Relaxed structures from a DFT study of the reaction NH3(g) → NH2* + H* (dissociative adsorption) at neighbouring atoms of two dimers in one row (bare Si and bare Si) on clean Si(001)-2×1

They can include metastable forms and reference structures, such as a clean host or a free molecule. Learned potentials proposed many of the starting structures, and made any amorphous part.

A slab (H35NSi112), relaxed in r2SCAN+rVV10 with the first 64 atoms held:
148
Lattice="15.3748 0 0 0 15.3748 0 0 0 25" pbc="T T F"
H 1.922 0.789 6
H 5.766 0.789 6
H 9.609 0.789 6
H 13.453 0.789 6
H 1.922 3.055 6
H 5.766 3.055 6
H 9.609 3.055 6
H 13.453 3.055 6
H 1.922 4.633 6
H 5.766 4.633 6
H 9.609 4.633 6
H 13.453 4.633 6
H 1.922 6.899 6
H 5.766 6.899 6
H 9.609 6.899 6
H 13.453 6.899 6
H 1.922 8.476 6
H 5.766 8.476 6
H 9.609 8.476 6
H 13.453 8.476 6
H 1.922 10.742 6
H 5.766 10.742 6
H 9.609 10.742 6
H 13.453 10.742 6
H 1.922 12.32 6
H 5.766 12.32 6
H 9.609 12.32 6
H 13.453 12.32 6
H 1.922 14.586 6
H 5.766 14.586 6
H 9.609 14.586 6
H 13.453 14.586 6
Si 1.922 1.922 6.968
Si 5.766 1.922 6.968
Si 9.609 1.922 6.968
Si 13.453 1.922 6.968
Si 1.922 5.766 6.968
Si 5.766 5.766 6.968
Si 9.609 5.766 6.968
Si 13.453 5.766 6.968
Si 1.922 9.609 6.968
Si 5.766 9.609 6.968
Si 9.609 9.609 6.968
Si 13.453 9.609 6.968
Si 1.922 13.453 6.968
Si 5.766 13.453 6.968
Si 9.609 13.453 6.968
Si 13.453 13.453 6.968
Si 0 1.922 8.327
Si 3.844 1.922 8.327
Si 7.687 1.922 8.327
Si 11.531 1.922 8.327
Si 0 5.766 8.327
Si 3.844 5.766 8.327
Si 7.687 5.766 8.327
Si 11.531 5.766 8.327
Si 0 9.609 8.327
Si 3.844 9.609 8.327
Si 7.687 9.609 8.327
Si 11.531 9.609 8.327
Si 0 13.453 8.327
Si 3.844 13.453 8.327
Si 7.687 13.453 8.327
Si 11.531 13.453 8.327
Si 3.864 0 9.686
Si 7.628 -0.001 9.685
Si 11.544 0.001 9.686
Si 15.315 0.002 9.678
Si 3.903 3.841 9.677
Si 7.67 3.843 9.684
Si 11.584 3.845 9.688
Si 15.353 3.843 9.686
Si 3.866 7.687 9.683
Si 7.641 7.69 9.689
Si 11.554 7.689 9.684
Si 15.317 7.686 9.678
Si 3.905 11.533 9.677
Si 7.669 11.53 9.685
Si 11.58 11.528 9.688
Si 15.357 11.531 9.684
Si 1.892 0.001 10.939
Si 1.951 3.843 10.937
Si 1.896 7.686 10.937
Si 1.952 11.533 10.938
Si 9.58 -0.001 10.953
Si 9.629 3.856 10.957
Si 9.599 7.704 10.957
Si 9.628 11.525 10.959
Si 13.429 0.008 11.131
Si 5.787 3.834 11.129
Si 13.476 3.843 11.143
Si 5.745 7.686 11.136
Si 13.435 7.681 11.134
Si 5.786 11.537 11.134
Si 13.476 11.531 11.134
Si 5.74 15.371 11.144
Si 1.921 1.922 12.265
Si 9.604 1.927 12.279
Si 1.923 5.764 12.265
Si 9.635 5.787 12.275
Si 1.925 9.609 12.261
Si 9.607 9.612 12.301
Si 9.574 13.449 12.272
Si 1.925 13.454 12.266
Si 5.758 5.753 12.527
Si 5.76 9.612 12.534
Si 13.473 9.606 12.534
Si 13.472 13.46 12.528
Si 5.766 1.921 12.55
Si 13.452 1.92 12.552
Si 13.453 5.763 12.55
Si 5.775 13.453 12.555
Si 0.107 1.813 13.803
Si 7.786 1.805 13.819
Si 3.737 2.027 13.8
Si 11.425 2.023 13.81
Si 3.741 5.651 13.796
Si 11.426 5.691 13.798
Si 7.784 5.814 13.768
Si 0.107 5.87 13.798
Si 0.115 9.497 13.797
Si 7.78 9.609 13.782
Si 11.456 9.603 13.783
Si 3.74 9.719 13.793
Si 3.743 13.346 13.799
Si 11.44 13.419 13.759
Si 7.804 13.509 13.806
Si 0.111 13.563 13.802
Si 10.495 0.02 14.542
Si 0.992 3.842 14.535
Si 8.712 3.816 14.521
Si 2.86 7.685 14.524
Si 0.99 11.53 14.532
Si 2.853 15.372 14.535
Si 10.824 7.659 14.905
Si 10.762 11.52 14.943
Si 8.437 7.719 15.039
Si 8.363 11.547 14.987
Si 10.923 3.855 15.233
Si 8.281 15.349 15.249
Si 0.629 0 15.264
Si 3.217 3.841 15.26
Si 0.639 7.683 15.254
Si 3.214 11.531 15.254
H 7.86 11.538 16.391
N 7.927 7.841 16.677
H 6.957 8.004 16.903
H 8.375 7.283 17.388

A slab (H35NSi112), relaxed in r2SCAN+rVV10 with the first 64 atoms held:
148
Lattice="15.3748 0 0 0 15.3748 0 0 0 25" pbc="T T F"
H 1.922 0.789 6
H 5.766 0.789 6
H 9.609 0.789 6
H 13.453 0.789 6
H 1.922 3.055 6
H 5.766 3.055 6
H 9.609 3.055 6
H 13.453 3.055 6
H 1.922 4.633 6
H 5.766 4.633 6
H 9.609 4.633 6
H 13.453 4.633 6
H 1.922 6.899 6
H 5.766 6.899 6
H 9.609 6.899 6
H 13.453 6.899 6
H 1.922 8.476 6
H 5.766 8.476 6
H 9.609 8.476 6
H 13.453 8.476 6
H 1.922 10.742 6
H 5.766 10.742 6
H 9.609 10.742 6
H 13.453 10.742 6
H 1.922 12.32 6
H 5.766 12.32 6
H 9.609 12.32 6
H 13.453 12.32 6
H 1.922 14.586 6
H 5.766 14.586 6
H 9.609 14.586 6
H 13.453 14.586 6
Si 1.922 1.922 6.968
Si 5.766 1.922 6.968
Si 9.609 1.922 6.968
Si 13.453 1.922 6.968
Si 1.922 5.766 6.968
Si 5.766 5.766 6.968
Si 9.609 5.766 6.968
Si 13.453 5.766 6.968
Si 1.922 9.609 6.968
Si 5.766 9.609 6.968
Si 9.609 9.609 6.968
Si 13.453 9.609 6.968
Si 1.922 13.453 6.968
Si 5.766 13.453 6.968
Si 9.609 13.453 6.968
Si 13.453 13.453 6.968
Si 0 1.922 8.327
Si 3.844 1.922 8.327
Si 7.687 1.922 8.327
Si 11.531 1.922 8.327
Si 0 5.766 8.327
Si 3.844 5.766 8.327
Si 7.687 5.766 8.327
Si 11.531 5.766 8.327
Si 0 9.609 8.327
Si 3.844 9.609 8.327
Si 7.687 9.609 8.327
Si 11.531 9.609 8.327
Si 0 13.453 8.327
Si 3.844 13.453 8.327
Si 7.687 13.453 8.327
Si 11.531 13.453 8.327
Si 3.86 0 9.685
Si 7.629 0 9.682
Si 11.55 0.002 9.685
Si 15.308 0 9.684
Si 3.908 3.844 9.683
Si 7.671 3.844 9.685
Si 11.589 3.844 9.686
Si 15.355 3.844 9.686
Si 3.86 7.687 9.685
Si 7.629 7.687 9.682
Si 11.55 7.686 9.685
Si 15.308 7.688 9.684
Si 3.909 11.531 9.678
Si 7.675 11.531 9.683
Si 11.598 11.531 9.679
Si 15.355 11.531 9.685
Si 1.889 0 10.941
Si 9.585 -0.001 10.943
Si 1.952 3.844 10.939
Si 1.889 7.688 10.941
Si 9.585 7.688 10.942
Si 1.953 11.531 10.933
Si 9.645 11.531 10.937
Si 9.634 3.844 10.951
Si 5.739 0.002 11.136
Si 5.796 3.844 11.142
Si 13.477 3.844 11.145
Si 5.739 7.685 11.136
Si 13.423 7.691 11.148
Si 5.794 11.531 11.133
Si 13.48 11.531 11.143
Si 13.423 15.371 11.148
Si 1.92 1.923 12.267
Si 9.602 1.919 12.273
Si 1.92 5.765 12.267
Si 9.602 5.768 12.275
Si 1.921 9.613 12.263
Si 9.613 9.608 12.256
Si 1.922 13.449 12.263
Si 9.612 13.454 12.258
Si 5.768 1.921 12.55
Si 5.768 5.767 12.549
Si 5.774 9.608 12.537
Si 5.774 13.455 12.538
Si 13.445 1.921 12.555
Si 13.445 5.766 12.554
Si 13.442 9.615 12.56
Si 13.441 13.447 12.559
Si 0.103 1.817 13.803
Si 7.788 1.808 13.814
Si 3.739 2.031 13.799
Si 11.415 2.023 13.809
Si 3.739 5.659 13.799
Si 11.415 5.665 13.811
Si 0.103 5.869 13.803
Si 7.787 5.879 13.815
Si 0.108 9.509 13.805
Si 7.817 9.532 13.757
Si 3.746 9.715 13.787
Si 11.41 9.737 13.814
Si 3.746 13.349 13.787
Si 11.41 13.325 13.815
Si 0.108 13.55 13.803
Si 7.817 13.53 13.76
Si 2.859 0 14.529
Si 0.994 3.843 14.537
Si 8.668 3.844 14.546
Si 2.858 7.689 14.529
Si 10.534 7.704 14.527
Si 10.534 15.359 14.527
Si 1.003 11.529 14.556
Si 8.519 11.53 14.781
Si 8.309 7.72 15.239
Si 8.309 15.343 15.24
Si 0.637 15.372 15.249
Si 3.219 3.845 15.26
Si 10.89 3.844 15.26
Si 0.636 7.688 15.252
Si 3.249 11.532 15.256
Si 10.872 11.531 15.301
H 6.627 11.533 16.431
N 7.644 11.524 16.525
H 7.904 10.689 17.05
H 7.918 12.344 17.066

A slab (H35NSi112), relaxed in r2SCAN+rVV10 with the first 64 atoms held:
148
Lattice="15.3748 0 0 0 15.3748 0 0 0 25" pbc="T T F"
H 1.922 0.789 6
H 5.766 0.789 6
H 9.609 0.789 6
H 13.453 0.789 6
H 1.922 3.055 6
H 5.766 3.055 6
H 9.609 3.055 6
H 13.453 3.055 6
H 1.922 4.633 6
H 5.766 4.633 6
H 9.609 4.633 6
H 13.453 4.633 6
H 1.922 6.899 6
H 5.766 6.899 6
H 9.609 6.899 6
H 13.453 6.899 6
H 1.922 8.476 6
H 5.766 8.476 6
H 9.609 8.476 6
H 13.453 8.476 6
H 1.922 10.742 6
H 5.766 10.742 6
H 9.609 10.742 6
H 13.453 10.742 6
H 1.922 12.32 6
H 5.766 12.32 6
H 9.609 12.32 6
H 13.453 12.32 6
H 1.922 14.586 6
H 5.766 14.586 6
H 9.609 14.586 6
H 13.453 14.586 6
Si 1.922 1.922 6.968
Si 5.766 1.922 6.968
Si 9.609 1.922 6.968
Si 13.453 1.922 6.968
Si 1.922 5.766 6.968
Si 5.766 5.766 6.968
Si 9.609 5.766 6.968
Si 13.453 5.766 6.968
Si 1.922 9.609 6.968
Si 5.766 9.609 6.968
Si 9.609 9.609 6.968
Si 13.453 9.609 6.968
Si 1.922 13.453 6.968
Si 5.766 13.453 6.968
Si 9.609 13.453 6.968
Si 13.453 13.453 6.968
Si 0 1.922 8.327
Si 3.844 1.922 8.327
Si 7.687 1.922 8.327
Si 11.531 1.922 8.327
Si 0 5.766 8.327
Si 3.844 5.766 8.327
Si 7.687 5.766 8.327
Si 11.531 5.766 8.327
Si 0 9.609 8.327
Si 3.844 9.609 8.327
Si 7.687 9.609 8.327
Si 11.531 9.609 8.327
Si 0 13.453 8.327
Si 3.844 13.453 8.327
Si 7.687 13.453 8.327
Si 11.531 13.453 8.327
Si 3.861 0 9.689
Si 7.624 0 9.681
Si 11.547 0 9.684
Si 15.312 0 9.681
Si 3.904 3.842 9.679
Si 7.675 3.841 9.684
Si 11.587 3.844 9.689
Si 15.349 3.844 9.688
Si 3.86 7.687 9.685
Si 7.636 7.687 9.679
Si 11.561 7.687 9.679
Si 15.311 7.687 9.681
Si 3.904 11.533 9.679
Si 7.675 11.533 9.684
Si 11.587 11.531 9.689
Si 15.349 11.53 9.688
Si 1.89 0 10.944
Si 9.577 0 10.938
Si 1.949 3.843 10.936
Si 1.891 7.687 10.941
Si 9.594 7.687 10.932
Si 1.949 11.531 10.936
Si 9.633 3.844 10.958
Si 9.633 11.531 10.958
Si 5.741 0 11.145
Si 13.426 0 11.14
Si 5.793 3.833 11.13
Si 5.746 7.687 11.129
Si 13.434 7.687 11.146
Si 5.793 11.541 11.13
Si 13.474 3.852 11.152
Si 13.474 11.522 11.152
Si 1.923 1.925 12.268
Si 9.607 1.914 12.274
Si 1.92 5.763 12.266
Si 9.671 5.775 12.263
Si 1.92 9.611 12.266
Si 9.671 9.599 12.263
Si 1.924 13.45 12.268
Si 9.607 13.462 12.275
Si 13.455 1.92 12.548
Si 5.755 5.759 12.525
Si 5.754 9.615 12.525
Si 13.455 13.454 12.548
Si 5.773 1.922 12.556
Si 13.432 5.771 12.565
Si 13.432 9.603 12.566
Si 5.774 13.452 12.555
Si 7.803 5.779 13.739
Si 7.803 9.594 13.738
Si 0.107 1.817 13.805
Si 7.798 1.796 13.82
Si 3.741 2.032 13.801
Si 11.43 2.014 13.804
Si 3.739 5.651 13.796
Si 11.41 5.804 13.83
Si 0.1 5.871 13.798
Si 0.1 9.501 13.799
Si 11.41 9.57 13.829
Si 3.739 9.726 13.797
Si 3.742 13.344 13.801
Si 11.431 13.362 13.805
Si 0.108 13.554 13.804
Si 7.797 13.578 13.82
Si 2.863 0 14.535
Si 10.529 0.001 14.548
Si 0.99 3.847 14.539
Si 8.747 3.798 14.523
Si 2.863 7.688 14.521
Si 0.991 11.525 14.54
Si 8.743 11.576 14.524
Si 8.691 7.687 14.802
Si 10.95 3.883 15.183
Si 0.646 7.686 15.246
Si 11.011 7.687 15.23
Si 10.947 11.492 15.18
Si 8.304 0 15.298
Si 3.22 3.843 15.266
Si 3.221 11.533 15.268
Si 0.641 15.373 15.254
H 6.862 7.69 16.575
N 7.881 7.687 16.59
H 8.196 6.864 17.103
H 8.202 8.505 17.106

A slab (H35NSi112), relaxed in r2SCAN+rVV10 with the first 64 atoms held:
148
Lattice="15.3748 0 0 0 15.3748 0 0 0 25" pbc="T T F"
H 1.922 0.789 6
H 5.766 0.789 6
H 9.609 0.789 6
H 13.453 0.789 6
H 1.922 3.055 6
H 5.766 3.055 6
H 9.609 3.055 6
H 13.453 3.055 6
H 1.922 4.633 6
H 5.766 4.633 6
H 9.609 4.633 6
H 13.453 4.633 6
H 1.922 6.899 6
H 5.766 6.899 6
H 9.609 6.899 6
H 13.453 6.899 6
H 1.922 8.476 6
H 5.766 8.476 6
H 9.609 8.476 6
H 13.453 8.476 6
H 1.922 10.742 6
H 5.766 10.742 6
H 9.609 10.742 6
H 13.453 10.742 6
H 1.922 12.32 6
H 5.766 12.32 6
H 9.609 12.32 6
H 13.453 12.32 6
H 1.922 14.586 6
H 5.766 14.586 6
H 9.609 14.586 6
H 13.453 14.586 6
Si 1.922 1.922 6.968
Si 5.766 1.922 6.968
Si 9.609 1.922 6.968
Si 13.453 1.922 6.968
Si 1.922 5.766 6.968
Si 5.766 5.766 6.968
Si 9.609 5.766 6.968
Si 13.453 5.766 6.968
Si 1.922 9.609 6.968
Si 5.766 9.609 6.968
Si 9.609 9.609 6.968
Si 13.453 9.609 6.968
Si 1.922 13.453 6.968
Si 5.766 13.453 6.968
Si 9.609 13.453 6.968
Si 13.453 13.453 6.968
Si 0 1.922 8.327
Si 3.844 1.922 8.327
Si 7.687 1.922 8.327
Si 11.531 1.922 8.327
Si 0 5.766 8.327
Si 3.844 5.766 8.327
Si 7.687 5.766 8.327
Si 11.531 5.766 8.327
Si 0 9.609 8.327
Si 3.844 9.609 8.327
Si 7.687 9.609 8.327
Si 11.531 9.609 8.327
Si 0 13.453 8.327
Si 3.844 13.453 8.327
Si 7.687 13.453 8.327
Si 11.531 13.453 8.327
Si 3.862 0 9.689
Si 7.625 0 9.682
Si 11.547 0 9.684
Si 15.312 0 9.68
Si 3.904 3.842 9.678
Si 7.674 3.841 9.684
Si 11.586 3.844 9.689
Si 15.349 3.844 9.687
Si 3.86 7.687 9.685
Si 7.636 7.687 9.679
Si 11.561 7.687 9.679
Si 15.311 7.687 9.681
Si 3.904 11.533 9.678
Si 7.674 11.533 9.684
Si 11.586 11.531 9.689
Si 15.35 11.53 9.688
Si 1.891 0 10.942
Si 9.578 0 10.941
Si 1.95 3.843 10.935
Si 1.891 7.687 10.942
Si 9.594 7.687 10.931
Si 1.95 11.532 10.936
Si 9.632 3.844 10.958
Si 9.632 11.53 10.958
Si 5.741 0 11.146
Si 13.427 0 11.138
Si 5.792 3.833 11.131
Si 5.746 7.687 11.129
Si 13.434 7.687 11.145
Si 5.793 11.542 11.13
Si 13.474 3.853 11.151
Si 13.474 11.521 11.151
Si 1.923 1.925 12.266
Si 9.609 1.915 12.275
Si 1.921 5.762 12.265
Si 9.671 5.776 12.263
Si 1.921 9.612 12.266
Si 9.672 9.598 12.261
Si 1.924 13.451 12.266
Si 9.61 13.46 12.276
Si 13.456 1.921 12.545
Si 5.754 5.759 12.526
Si 5.754 9.615 12.525
Si 13.458 13.453 12.545
Si 5.772 1.922 12.558
Si 13.432 5.772 12.565
Si 13.433 9.602 12.566
Si 5.773 13.453 12.557
Si 7.803 5.779 13.739
Si 7.804 9.593 13.736
Si 0.107 1.816 13.802
Si 7.799 1.797 13.819
Si 3.739 2.031 13.802
Si 11.434 2.015 13.803
Si 3.739 5.65 13.797
Si 11.409 5.808 13.829
Si 0.1 5.871 13.797
Si 0.101 9.502 13.798
Si 11.41 9.563 13.829
Si 3.74 9.725 13.798
Si 3.74 13.347 13.802
Si 11.435 13.36 13.803
Si 0.108 13.556 13.802
Si 7.799 13.577 13.82
Si 2.847 0.002 14.53
Si 10.543 0 14.549
Si 0.989 3.847 14.537
Si 8.746 3.799 14.524
Si 2.863 7.688 14.521
Si 0.991 11.526 14.538
Si 8.743 11.574 14.523
Si 8.692 7.687 14.802
Si 10.949 3.885 15.177
Si 0.647 7.686 15.245
Si 11.01 7.686 15.239
Si 10.947 11.488 15.173
Si 0.627 -0.001 15.259
Si 8.318 0 15.289
Si 3.218 3.842 15.268
Si 3.221 11.534 15.267
H 6.86 7.672 16.572
N 7.878 7.696 16.589
H 8.216 6.893 17.118
H 8.174 8.534 17.09
